Relaxed structures: Fm-3m SrO(100) on P4mm BaTiO3(100)

5 cells of SrO(100) on 4 of BaTiO3(100), with [031] along [010]; the film is strained by −0.8% and −2.3% in the plane and +1.1% along its normal. The learned potential PET-MAD placed the film on the substrate, for up to three pairs of terminations. DFT then relaxed up to 6 Å on each side of the interface, with the rest of the substrate held and the rest of the film rigid, and the same atoms of each slab alone.

The strained slab of Fm-3m SrO(100) alone (35 O and 35 Sr atoms), relaxed in r2SCAN+rVV10:
70
Lattice="7.9523 0 0 0 8.0758 0 0 0 28.8" pbc="T T F"
Sr 3.768 0.233 6.639
Sr 6.949 1.848 6.639
Sr 2.177 3.463 6.639
Sr 5.358 5.078 6.639
Sr 0.587 6.693 6.639
O 1.382 1.039 6.702
O 4.563 2.654 6.702
O 7.744 4.27 6.702
O 2.973 5.885 6.702
O 6.154 7.5 6.702
O 3.768 0.233 9.182
Sr 1.382 1.041 9.209
O 6.949 1.848 9.182
Sr 4.563 2.656 9.209
O 2.177 3.463 9.182
Sr 7.744 4.271 9.209
O 5.358 5.079 9.182
Sr 2.973 5.886 9.209
O 0.587 6.694 9.182
Sr 6.154 7.502 9.209
Sr 3.769 0.234 11.799
O 1.383 1.042 11.799
Sr 6.95 1.849 11.799
O 4.564 2.657 11.799
Sr 2.178 3.464 11.799
O 7.745 4.272 11.799
Sr 5.359 5.08 11.799
O 2.973 5.887 11.799
Sr 0.588 6.695 11.799
O 6.154 7.502 11.799
O 3.769 0.234 14.4
Sr 1.383 1.042 14.4
O 6.95 1.849 14.4
Sr 4.564 2.657 14.4
O 2.178 3.464 14.4
Sr 7.745 4.272 14.4
O 5.359 5.08 14.4
Sr 2.973 5.887 14.4
O 0.588 6.695 14.4
Sr 6.154 7.502 14.4
Sr 3.769 0.234 17.002
O 1.383 1.042 17.002
Sr 6.95 1.849 17.002
O 4.564 2.657 17.002
Sr 2.178 3.464 17.002
O 7.745 4.272 17.002
Sr 5.359 5.08 17.002
O 2.973 5.887 17.002
Sr 0.588 6.695 17.002
O 6.154 7.502 17.002
O 3.767 0.234 19.598
Sr 1.383 1.042 19.602
O 6.948 1.849 19.598
Sr 4.563 2.657 19.602
O 2.177 3.464 19.598
Sr 7.744 4.272 19.602
O 5.358 5.079 19.598
Sr 2.973 5.888 19.602
O 0.586 6.694 19.598
Sr 6.154 7.503 19.602
O 1.381 1.036 22.101
O 4.562 2.651 22.101
O 7.743 4.267 22.101
O 2.972 5.882 22.101
O 6.153 7.497 22.101
Sr 3.768 0.232 22.179
Sr 6.949 1.847 22.179
Sr 2.177 3.462 22.179
Sr 5.358 5.077 22.179
Sr 0.587 6.692 22.179

The interface (20 Ba, 95 O, 35 Sr and 20 Ti atoms), relaxed in r2SCAN+rVV10:
170
Lattice="7.9523 0 0 0 8.0758 0 0 0 50.4" pbc="T T F"
O 0.096 1.929 7.005
O 4.073 1.929 7.005
O 2.035 3.887 7.027
O 6.011 3.887 7.027
O 0.096 5.967 7.005
O 4.073 5.967 7.005
O 2.035 7.925 7.027
O 6.011 7.925 7.027
Ti 1.912 2.096 7.137
Ti 5.888 2.096 7.137
Ti 1.912 6.134 7.137
Ti 5.888 6.134 7.137
Ba 3.957 0.009 8.938
Ba 7.934 0.009 8.938
Ba 3.957 4.047 8.938
Ba 7.934 4.047 8.938
O 2.011 1.966 9.018
O 5.987 1.966 9.018
O 2.011 6.004 9.018
O 5.987 6.004 9.018
O 0.048 1.962 11.005
O 4.024 1.962 11.005
Ti 1.919 2.101 11.023
Ti 5.895 2.101 11.023
O 2.007 3.935 11.008
O 5.984 3.935 11.008
O 0.048 6 11.005
O 4.024 6 11.005
Ti 1.919 6.139 11.023
Ti 5.895 6.139 11.023
O 2.007 7.973 11.008
O 5.984 7.973 11.008
Ba 0 0.013 12.991
Ba 3.976 0.013 12.991
O 1.988 1.974 12.991
O 5.964 1.974 12.991
Ba 0 4.051 12.991
Ba 3.976 4.051 12.991
O 1.988 6.012 12.991
O 5.964 6.012 12.991
O 0 1.974 14.979
O 3.976 1.974 14.979
Ti 1.988 2.087 14.979
Ti 5.964 2.087 14.979
O 1.988 3.953 14.979
O 5.964 3.953 14.979
O 0 6.012 14.979
O 3.976 6.012 14.979
Ti 1.988 6.125 14.979
Ti 5.964 6.125 14.979
O 1.988 7.991 14.979
O 5.964 7.991 14.979
Ba 0 0.013 16.967
Ba 3.976 0.013 16.967
O 1.988 1.974 16.967
O 5.964 1.974 16.967
Ba 0 4.051 16.967
Ba 3.976 4.051 16.967
O 1.988 6.012 16.967
O 5.964 6.012 16.967
O 0 1.974 18.955
O 3.976 1.974 18.955
Ti 1.988 2.087 18.955
Ti 5.964 2.087 18.955
O 1.988 3.953 18.955
O 5.964 3.953 18.955
O 0 6.012 18.955
O 3.976 6.012 18.955
Ti 1.988 6.125 18.955
Ti 5.964 6.125 18.955
O 1.988 7.991 18.955
O 5.964 7.991 18.955
Ba 0.007 0.007 20.915
Ba 3.973 0.011 20.915
O 1.999 1.966 20.928
O 5.978 1.981 20.946
Ba 0.005 4.054 20.914
Ba 3.97 4.053 20.914
O 1.969 6.006 20.922
O 5.953 6.023 20.939
O 4.014 1.984 22.944
O 1.982 3.959 22.933
O 5.968 3.987 22.942
O 3.95 6.038 22.926
O 0.017 1.984 22.958
Ti 1.976 2.079 22.97
Ti 5.951 2.091 22.955
O 7.908 6.032 22.964
Ti 2.022 6.102 22.978
Ti 5.979 6.109 22.965
O 1.981 8.001 22.956
O 5.967 8.027 22.977
Ba 0.016 0.09 24.781
Ba 3.955 3.978 24.839
Ba 7.897 4.133 24.823
O 1.957 5.944 24.846
Ba 4.028 8.056 24.797
O 2.066 1.946 24.858
O 6.012 2.051 24.918
O 5.866 6.014 24.889
Sr 6.368 2.563 27.663
Sr 4.912 5.938 27.739
O 4.018 3.528 27.766
O 5.587 0.223 27.884
Sr 3.124 1.123 27.875
Sr 1.675 4.358 27.878
O 7.269 5.036 27.866
O 0.763 1.821 27.957
O 2.476 6.783 27.992
Sr 0.07 7.467 28.028
Sr 5.594 0.263 30.411
O 3.216 1.102 30.397
Sr 0.813 1.892 30.432
O 6.385 2.661 30.424
Sr 4.049 3.502 30.389
O 1.657 4.303 30.386
Sr 7.194 5.05 30.412
O 4.85 5.903 30.394
Sr 2.479 6.723 30.445
O 0.045 7.502 30.436
O 5.616 0.256 33.011
Sr 3.231 1.063 33.011
O 0.845 1.871 33.011
Sr 6.411 2.679 33.011
O 4.026 3.486 33.011
Sr 1.64 4.294 33.011
O 7.207 5.101 33.011
Sr 4.821 5.909 33.011
O 2.435 6.717 33.011
Sr 0.05 7.524 33.011
Sr 5.616 0.256 35.612
O 3.231 1.063 35.612
Sr 0.845 1.871 35.612
O 6.411 2.679 35.612
Sr 4.026 3.486 35.612
O 1.64 4.294 35.612
Sr 7.207 5.101 35.612
O 4.821 5.909 35.612
Sr 2.435 6.717 35.612
O 0.05 7.524 35.612
O 5.616 0.256 38.214
Sr 3.231 1.063 38.214
O 0.845 1.871 38.214
Sr 6.411 2.679 38.214
O 4.026 3.486 38.214
Sr 1.64 4.294 38.214
O 7.207 5.101 38.214
Sr 4.821 5.909 38.214
O 2.435 6.717 38.214
Sr 0.05 7.524 38.214
Sr 5.616 0.256 40.815
O 3.229 1.063 40.811
Sr 0.844 1.871 40.815
O 6.41 2.678 40.811
Sr 4.025 3.487 40.815
O 1.639 4.293 40.811
Sr 7.206 5.102 40.815
O 4.82 5.909 40.811
Sr 2.435 6.717 40.815
O 0.048 7.524 40.811
O 5.615 0.251 43.313
O 0.843 1.866 43.313
O 4.024 3.481 43.313
O 7.205 5.096 43.313
O 2.434 6.711 43.313
Sr 3.23 1.061 43.392
Sr 6.41 2.676 43.392
Sr 1.639 4.291 43.392
Sr 4.82 5.907 43.392
Sr 0.049 7.522 43.392
